Relaxed structures from a DFT study of the Frank partial of interstitial type in C (Fd-3m)

They can include metastable forms and reference structures, such as a clean host or a free molecule. Learned potentials proposed many of the starting structures, and made any amorphous part.

A clean dipole's atoms and cell (C312), relaxed in r2SCAN:
312
Lattice="13.1897 -13.3406 -0.1589 13.2982 13.3406 -0.2971 0 0 5.0343" pbc="T T T"
C 18.557 -6.253 -0.272
C 18.583 -4.689 -0.262
C 20.057 -4.321 -0.284
C 20.111 -2.74 -0.265
C 18.699 1.949 -0.264
C 15.698 2.349 -0.251
C 15.689 3.92 -0.273
C 17.168 4.51 -0.299
C 17.151 6.076 -0.31
C 14.196 6.464 -0.275
C 18.613 6.745 -0.346
C 14.193 7.989 -0.281
C 15.643 8.532 -0.294
C 15.614 10.036 -0.288
C 14.045 -12.067 -0.162
C 14.085 -10.529 -0.179
C 15.528 -10.048 -0.188
C 15.566 -8.548 -0.205
C 17.048 -8.154 -0.23
C 17.076 -6.626 -0.239
C 14.134 -5.962 -0.204
C 14.144 -4.422 -0.208
C 15.639 -3.953 -0.219
C 15.66 -2.387 -0.21
C 17.162 -1.92 -0.198
C 14.179 0.253 -0.224
C 14.19 1.82 -0.245
C 6.751 -4.324 -0.074
C 6.693 -2.767 -0.061
C 17.154 -0.303 -0.143
C 18.63 0.167 -0.051
C 5.236 2.516 -0.052
C 5.291 -5.059 -0.042
C 3.727 -2.734 0.009
C 2.233 -0.757 0.033
C 2.226 0.752 0.021
C 3.623 -1.247 0.068
C 5.009 1.044 0.082
C 6.105 -0.072 0.262
C 21.149 0.905 0.64
C 22.613 -0.71 0.723
C 7.495 0.429 0.74
C 22.603 0.726 0.699
C 22.324 -3.113 0.847
C 23.948 -1.256 0.77
C 20.932 2.394 0.813
C 22.361 3.14 0.803
C 20.784 -4.935 0.939
C 19.365 4.754 0.892
C 19.346 6.309 0.897
C 17.845 8.702 0.936
C 17.768 -8.727 1.02
C 19.285 -6.852 0.963
C 14.865 -6.492 1.049
C 16.35 -6.058 1.03
C 16.372 -4.508 1.032
C 17.861 -4.091 1.017
C 17.897 -2.498 1.046
C 13.409 -2.343 1.045
C 10.407 -1.836 1.04
C 14.918 -1.845 1.048
C 10.432 -0.238 0.976
C 11.929 0.272 1.003
C 11.935 1.844 1.006
C 16.446 1.835 1.014
C 7.459 2.091 0.98
C 13.443 2.342 1.009
C 17.946 2.423 0.99
C 8.956 2.497 1.009
C 13.45 3.897 1.001
C 17.914 4.04 0.954
C 8.992 4.09 1.037
C 14.943 4.42 0.988
C 10.48 4.507 1.023
C 14.937 5.967 0.978
C 10.502 6.058 1.024
C 11.987 6.491 1.005
C 16.408 6.54 0.957
C 12.004 8.013 0.997
C 16.388 8.071 0.956
C 13.465 8.495 0.982
C 9.085 8.726 1.034
C 13.471 10.009 0.976
C 14.893 10.531 0.974
C 10.631 10.585 0.982
C 13.483 12.579 0.963
C 13.37 -12.579 1.091
C 11.988 -12.068 1.071
C 11.959 -10.532 1.08
C 13.381 -10.01 1.078
C 9.007 -8.703 1.118
C 13.387 -8.496 1.072
C 10.464 -8.072 1.098
C 14.848 -8.014 1.058
C 10.445 -6.541 1.097
C 11.916 -5.967 1.076
C 11.91 -4.421 1.067
C 8.938 -4.041 1.1
C 13.402 -3.898 1.053
C 8.907 -2.423 1.065
C 19.393 -2.092 1.074
C 14.923 -0.272 1.051
C 16.421 0.237 1.078
C 6.069 4.934 1.115
C 7.567 6.851 1.091
C 7.506 -6.31 1.158
C 7.487 -4.755 1.162
C 5.92 -2.394 1.241
C 3.032 2.755 1.231
C 4.528 3.112 1.207
C 4.492 -3.141 1.251
C 1.566 -1.273 1.281
C 19.358 -0.43 1.314
C 4.239 0.709 1.331
C 2.905 1.256 1.284
C 5.704 -0.906 1.414
C 4.249 -0.727 1.355
C 20.748 0.072 1.792
C 21.844 -1.045 1.972
C 24.626 -0.753 2.033
C 24.62 0.757 2.021
C 23.23 1.246 1.986
C 23.125 2.733 2.045
C 21.617 -2.517 2.106
C 8.223 -0.168 2.105
C 20.159 2.766 2.115
C 20.102 4.324 2.129
C 18.557 -6.253 2.245
C 20.057 -4.321 2.233
C 9.698 0.302 2.197
C 15.689 3.92 2.244
C 17.168 4.51 2.218
C 17.151 6.076 2.207
C 14.196 6.464 2.242
C 18.613 6.745 2.171
C 14.193 7.989 2.237
C 15.643 8.532 2.223
C 11.324 10.047 2.242
C 15.614 10.036 2.229
C 12.767 10.528 2.234
C 12.808 12.066 2.216
C 14.085 -10.529 2.338
C 11.238 -10.037 2.342
C 15.528 -10.048 2.329
C 11.21 -8.533 2.348
C 15.566 -8.548 2.312
C 17.048 -8.154 2.287
C 12.659 -7.99 2.335
C 17.076 -6.626 2.278
C 12.657 -6.464 2.33
C 14.134 -5.962 2.313
C 18.583 -4.689 2.256
C 14.144 -4.422 2.309
C 15.639 -3.953 2.299
C 11.164 -3.92 2.327
C 20.111 -2.74 2.252
C 11.154 -2.35 2.305
C 15.66 -2.387 2.307
C 8.153 -1.949 2.318
C 17.162 -1.92 2.319
C 12.662 -1.821 2.3
C 12.674 -0.254 2.279
C 14.179 0.253 2.293
C 14.19 1.82 2.272
C 9.691 1.92 2.253
C 18.699 1.949 2.253
C 15.698 2.349 2.266
C 11.192 2.386 2.264
C 6.741 2.74 2.319
C 11.213 3.952 2.273
C 6.795 4.32 2.338
C 12.708 4.421 2.263
C 8.27 4.688 2.316
C 12.719 5.961 2.258
C 8.295 6.252 2.327
C 9.777 6.625 2.293
C 9.804 8.153 2.284
C 11.287 8.547 2.259
C 14.045 -12.067 2.356
C 8.263 -8.283 2.393
C 8.24 -6.746 2.4
C 9.701 -6.076 2.364
C 9.684 -4.511 2.353
C 6.751 -4.324 2.443
C 17.154 -0.303 2.374
C 5.291 -5.059 2.476
C 6.693 -2.767 2.457
C 3.727 -2.734 2.527
C 18.63 0.167 2.466
C 2.226 0.752 2.538
C 5.236 2.516 2.465
C 3.623 -1.247 2.585
C 2.233 -0.757 2.55
C 5.009 1.044 2.599
C 6.105 -0.072 2.78
C 22.613 -0.71 3.24
C 22.603 0.726 3.216
C 21.149 0.905 3.157
C 23.948 -1.256 3.287
C 7.495 0.429 3.257
C 20.932 2.394 3.33
C 22.361 3.14 3.32
C 22.324 -3.113 3.364
C 19.365 4.754 3.409
C 19.346 6.309 3.414
C 17.768 -8.727 3.537
C 19.285 -6.852 3.48
C 16.35 -6.058 3.547
C 20.784 -4.935 3.456
C 16.372 -4.508 3.549
C 17.861 -4.091 3.535
C 10.432 -0.238 3.493
C 11.929 0.272 3.52
C 11.935 1.844 3.523
C 16.446 1.835 3.531
C 7.459 2.091 3.497
C 13.443 2.342 3.526
C 17.946 2.423 3.507
C 8.956 2.497 3.526
C 13.45 3.897 3.518
C 17.914 4.04 3.471
C 14.943 4.42 3.505
C 10.48 4.507 3.54
C 14.937 5.967 3.495
C 10.502 6.058 3.542
C 11.987 6.491 3.522
C 16.408 6.54 3.474
C 12.004 8.013 3.514
C 16.388 8.071 3.473
C 13.465 8.495 3.499
C 17.845 8.702 3.453
C 13.471 10.009 3.493
C 14.893 10.531 3.491
C 10.631 10.585 3.499
C 13.483 12.579 3.48
C 13.37 -12.579 3.608
C 11.988 -12.068 3.588
C 11.959 -10.532 3.597
C 13.381 -10.01 3.595
C 9.007 -8.703 3.635
C 13.387 -8.496 3.589
C 10.464 -8.072 3.615
C 14.848 -8.014 3.575
C 10.445 -6.541 3.615
C 14.865 -6.492 3.567
C 11.916 -5.967 3.593
C 11.91 -4.421 3.584
C 8.938 -4.041 3.617
C 13.402 -3.898 3.57
C 17.897 -2.498 3.563
C 8.907 -2.423 3.582
C 13.409 -2.343 3.563
C 19.393 -2.092 3.591
C 10.407 -1.836 3.557
C 14.918 -1.845 3.565
C 14.923 -0.272 3.568
C 16.421 0.237 3.596
C 8.992 4.09 3.554
C 6.069 4.934 3.633
C 7.567 6.851 3.608
C 9.085 8.726 3.552
C 7.506 -6.31 3.675
C 7.487 -4.755 3.679
C 3.032 2.755 3.748
C 4.528 3.112 3.724
C 4.492 -3.141 3.768
C 5.92 -2.394 3.758
C 1.566 -1.273 3.798
C 19.358 -0.43 3.831
C 4.239 0.709 3.849
C 2.905 1.256 3.801
C 5.704 -0.906 3.932
C 4.249 -0.727 3.872
C 20.748 0.072 4.309
C 21.844 -1.045 4.489
C 24.62 0.757 4.538
C 23.23 1.246 4.504
C 21.617 -2.517 4.624
C 24.626 -0.753 4.551
C 8.223 -0.168 4.622
C 23.125 2.733 4.562
C 20.159 2.766 4.632
C 20.101 4.324 4.646
C 9.698 0.302 4.715
C 12.808 12.066 4.733
C 12.657 -6.464 4.847
C 11.164 -3.92 4.844
C 11.154 -2.35 4.822
C 8.153 -1.949 4.835
C 12.662 -1.821 4.817
C 12.674 -0.254 4.796
C 9.691 1.92 4.77
C 11.192 2.386 4.781
C 6.741 2.74 4.836
C 11.213 3.952 4.79
C 12.708 4.421 4.78
C 8.27 4.688 4.833
C 12.719 5.961 4.775
C 8.295 6.252 4.844
C 9.777 6.625 4.811
C 9.804 8.153 4.801
C 11.287 8.547 4.776
C 11.324 10.047 4.759
C 12.767 10.528 4.751
C 11.238 -10.037 4.859
C 11.21 -8.533 4.866
C 8.263 -8.283 4.91
C 12.659 -7.99 4.852
C 8.24 -6.746 4.918
C 9.701 -6.076 4.882
C 9.684 -4.511 4.871
C 6.795 4.32 4.856

A clean dipole's atoms and cell (C312), relaxed in r2SCAN:
312
Lattice="13.1888 -13.3418 0 13.2962 13.3418 0.0001 0 0 5.0343" pbc="T T T"
C 16.89 -6.626 0.025
C 12.471 -6.464 0.002
C 18.372 -6.253 0.047
C 13.948 -5.962 0.017
C 9.498 -4.51 0.022
C 13.958 -4.421 0.044
C 10.978 -3.92 0.041
C 15.503 3.921 0.041
C 12.522 4.422 0.044
C 16.982 4.511 0.022
C 12.532 5.963 0.017
C 8.109 6.254 0.047
C 14.01 6.465 0.002
C 9.591 6.627 0.025
C 18.397 -4.689 0.064
C 19.871 -4.321 0.067
C 15.454 -3.952 0.062
C 19.924 -2.74 0.086
C 15.474 -2.387 0.093
C 10.968 -2.349 0.074
C 7.967 -1.948 0.078
C 16.976 -1.92 0.122
C 12.476 -1.82 0.082
C 12.488 -0.253 0.109
C 13.993 0.254 0.109
C 14.005 1.821 0.082
C 9.505 1.921 0.122
C 18.514 1.949 0.078
C 11.006 2.388 0.092
C 15.512 2.35 0.074
C 6.556 2.741 0.086
C 11.027 3.953 0.062
C 6.609 4.322 0.067
C 8.084 4.69 0.064
C 16.967 -0.302 0.186
C 9.514 0.304 0.187
C 8.038 -0.166 0.29
C 18.443 0.167 0.29
C 5.519 -0.906 1.002
C 20.962 0.907 1.002
C 1.382 -1.273 1.145
C 23.761 -1.255 1.138
C 4.064 -0.726 1.067
C 22.426 -0.709 1.089
C 4.054 0.71 1.089
C 22.417 0.727 1.067
C 2.72 1.256 1.138
C 25.099 1.274 1.146
C 13.185 -12.58 1.152
C 11.774 -10.532 1.184
C 13.196 -10.01 1.199
C 8.822 -8.702 1.213
C 13.202 -8.496 1.228
C 10.278 -8.072 1.225
C 14.663 -8.014 1.243
C 7.321 -6.309 1.236
C 7.302 -4.754 1.239
C 4.308 -3.14 1.184
C 22.137 -3.111 1.219
C 23.633 -2.754 1.199
C 5.736 -2.394 1.177
C 20.745 2.395 1.177
C 2.848 2.755 1.199
C 4.344 3.113 1.219
C 22.173 3.141 1.184
C 19.179 4.755 1.239
C 19.16 6.31 1.236
C 11.818 8.015 1.243
C 16.202 8.073 1.225
C 13.279 8.497 1.228
C 17.659 8.703 1.213
C 13.285 10.011 1.199
C 14.707 10.533 1.184
C 13.296 12.581 1.152
C 17.582 -8.727 1.255
C 19.099 -6.852 1.306
C 10.259 -6.541 1.25
C 14.68 -6.492 1.27
C 16.165 -6.058 1.288
C 11.73 -5.967 1.266
C 20.597 -4.934 1.304
C 16.187 -4.508 1.314
C 11.724 -4.42 1.293
C 17.675 -4.091 1.332
C 8.752 -4.04 1.284
C 13.217 -3.898 1.308
C 8.721 -2.422 1.326
C 13.223 -2.342 1.336
C 10.221 -1.835 1.343
C 16.26 1.836 1.343
C 13.258 2.344 1.336
C 17.76 2.423 1.326
C 13.264 3.899 1.308
C 17.728 4.041 1.284
C 8.805 4.092 1.332
C 14.757 4.421 1.293
C 10.294 4.509 1.314
C 5.884 4.935 1.304
C 14.751 5.968 1.266
C 10.316 6.059 1.288
C 11.801 6.493 1.27
C 16.222 6.542 1.25
C 7.382 6.853 1.306
C 8.899 8.729 1.255
C 17.711 -2.498 1.37
C 19.208 -2.093 1.417
C 14.732 -1.845 1.352
C 14.737 -0.271 1.377
C 10.247 -0.237 1.407
C 16.234 0.238 1.407
C 11.744 0.273 1.377
C 11.749 1.846 1.352
C 7.272 2.094 1.417
C 8.769 2.499 1.371
C 19.173 -0.431 1.66
C 7.308 0.432 1.66
C 5.92 -0.071 2.151
C 20.561 0.072 2.151
C 21.657 -1.043 2.337
C 4.824 1.044 2.337
C 13.86 -12.067 2.414
C 11.053 -10.037 2.449
C 3.543 -2.734 2.429
C 3.438 -1.247 2.357
C 2.048 -0.757 2.391
C 24.439 -0.752 2.399
C 2.042 0.753 2.399
C 24.433 0.758 2.391
C 23.043 1.248 2.357
C 22.938 2.735 2.429
C 15.428 10.038 2.449
C 12.621 12.069 2.414
C 13.9 -10.529 2.451
C 15.343 -10.048 2.464
C 11.024 -8.532 2.478
C 15.38 -8.549 2.496
C 16.863 -8.154 2.516
C 12.474 -7.99 2.492
C 8.054 -6.745 2.494
C 16.89 -6.626 2.542
C 12.471 -6.464 2.519
C 9.516 -6.076 2.513
C 13.948 -5.962 2.534
C 5.107 -5.058 2.479
C 9.498 -4.51 2.539
C 6.566 -4.324 2.485
C 6.508 -2.766 2.472
C 21.43 -2.515 2.472
C 5.051 2.516 2.472
C 19.972 2.767 2.472
C 19.914 4.325 2.485
C 16.982 4.511 2.539
C 21.374 5.059 2.479
C 12.532 5.963 2.534
C 16.965 6.077 2.513
C 14.01 6.465 2.519
C 9.591 6.627 2.542
C 18.426 6.747 2.494
C 14.007 7.991 2.492
C 9.618 8.155 2.516
C 11.1 8.55 2.496
C 15.456 8.534 2.478
C 11.138 10.05 2.464
C 12.581 10.53 2.451
C 18.372 -6.253 2.564
C 18.397 -4.689 2.581
C 13.958 -4.421 2.562
C 19.871 -4.321 2.584
C 15.454 -3.952 2.579
C 10.978 -3.92 2.558
C 19.924 -2.74 2.603
C 15.474 -2.387 2.61
C 10.968 -2.349 2.591
C 7.967 -1.948 2.595
C 16.976 -1.92 2.639
C 12.476 -1.82 2.599
C 12.488 -0.253 2.626
C 13.993 0.254 2.626
C 14.005 1.821 2.599
C 9.505 1.921 2.639
C 18.514 1.949 2.595
C 11.006 2.388 2.61
C 15.512 2.35 2.591
C 6.556 2.741 2.603
C 15.503 3.921 2.558
C 11.027 3.953 2.579
C 6.609 4.322 2.584
C 12.522 4.422 2.562
C 8.084 4.69 2.581
C 8.109 6.254 2.564
C 16.967 -0.303 2.704
C 9.514 0.304 2.704
C 8.038 -0.166 2.807
C 18.443 0.167 2.807
C 5.519 -0.906 3.519
C 20.962 0.907 3.519
C 4.064 -0.726 3.584
C 22.426 -0.709 3.606
C 4.054 0.71 3.606
C 22.417 0.727 3.584
C 13.185 -12.58 3.669
C 11.774 -10.532 3.701
C 13.196 -10.01 3.716
C 8.822 -8.702 3.73
C 13.202 -8.496 3.745
C 10.278 -8.072 3.742
C 4.308 -3.14 3.702
C 22.137 -3.111 3.736
C 23.633 -2.754 3.717
C 5.736 -2.394 3.694
C 1.382 -1.273 3.663
C 23.761 -1.255 3.655
C 2.72 1.256 3.655
C 25.099 1.274 3.663
C 20.745 2.395 3.694
C 2.848 2.755 3.717
C 4.344 3.113 3.736
C 22.173 3.141 3.702
C 16.202 8.073 3.743
C 13.279 8.497 3.745
C 17.659 8.703 3.73
C 13.285 10.011 3.716
C 14.707 10.533 3.701
C 13.296 12.581 3.669
C 17.582 -8.727 3.772
C 14.663 -8.014 3.76
C 19.099 -6.852 3.824
C 10.259 -6.541 3.767
C 14.68 -6.492 3.787
C 7.321 -6.309 3.753
C 16.165 -6.058 3.805
C 11.73 -5.967 3.783
C 20.597 -4.934 3.821
C 7.302 -4.754 3.756
C 16.187 -4.508 3.832
C 11.724 -4.42 3.81
C 17.675 -4.091 3.85
C 8.752 -4.04 3.801
C 13.217 -3.898 3.825
C 8.721 -2.422 3.843
C 17.76 2.423 3.843
C 13.264 3.899 3.825
C 17.728 4.041 3.801
C 8.805 4.092 3.85
C 14.757 4.421 3.81
C 10.294 4.509 3.832
C 19.179 4.755 3.756
C 5.884 4.935 3.821
C 14.751 5.968 3.783
C 10.316 6.059 3.805
C 19.16 6.31 3.753
C 11.801 6.493 3.788
C 16.222 6.542 3.767
C 7.382 6.853 3.824
C 11.818 8.015 3.76
C 8.899 8.729 3.772
C 17.711 -2.498 3.888
C 13.223 -2.342 3.853
C 19.208 -2.093 3.934
C 10.221 -1.835 3.86
C 14.732 -1.845 3.87
C 14.737 -0.271 3.894
C 10.247 -0.237 3.924
C 16.234 0.238 3.924
C 11.744 0.273 3.894
C 11.749 1.846 3.87
C 16.26 1.836 3.86
C 7.272 2.094 3.934
C 13.258 2.344 3.853
C 8.769 2.499 3.888
C 19.173 -0.431 4.177
C 7.308 0.432 4.177
C 5.92 -0.071 4.668
C 20.561 0.072 4.668
C 13.86 -12.067 4.931
C 3.543 -2.734 4.947
C 3.438 -1.247 4.874
C 21.657 -1.043 4.855
C 2.048 -0.757 4.909
C 24.439 -0.752 4.916
C 2.042 0.753 4.916
C 24.433 0.758 4.909
C 4.824 1.044 4.854
C 23.043 1.248 4.874
C 22.938 2.735 4.947
C 12.621 12.069 4.931
C 13.9 -10.529 4.969
C 11.053 -10.037 4.966
C 15.343 -10.048 4.981
C 11.024 -8.532 4.995
C 15.38 -8.549 5.013
C 16.863 -8.154 5.033
C 12.474 -7.99 5.009
C 8.054 -6.745 5.011
C 9.516 -6.076 5.03
C 5.107 -5.058 4.996
C 6.566 -4.324 5.002
C 6.508 -2.766 4.99
C 21.43 -2.515 4.989
C 5.051 2.516 4.989
C 19.972 2.767 4.99
C 19.914 4.325 5.003
C 21.374 5.059 4.997
C 16.965 6.077 5.03
C 18.426 6.747 5.011
C 14.007 7.991 5.009
C 9.618 8.155 5.033
C 11.1 8.55 5.013
C 15.456 8.534 4.995
C 11.138 10.05 4.981
C 15.428 10.038 4.966
C 12.581 10.53 4.969

The stacking fault alone (C14), relaxed in r2SCAN:
{"group": "P-3m1", "cell": {"a": 2.517, "c": 14.443}, "sites": [["C", "2c", 0, 0, 0.0533], ["C", "2c", 0, 0, 0.2333], ["C", "2c", 0, 0, 0.3399], ["C", "2d", "1/3", "2/3", 0.3755], ["C", "2d", "1/3", "2/3", 0.4822], ["C", "2d", "1/3", "2/3", 0.8025], ["C", "2d", "1/3", "2/3", 0.9109]]}
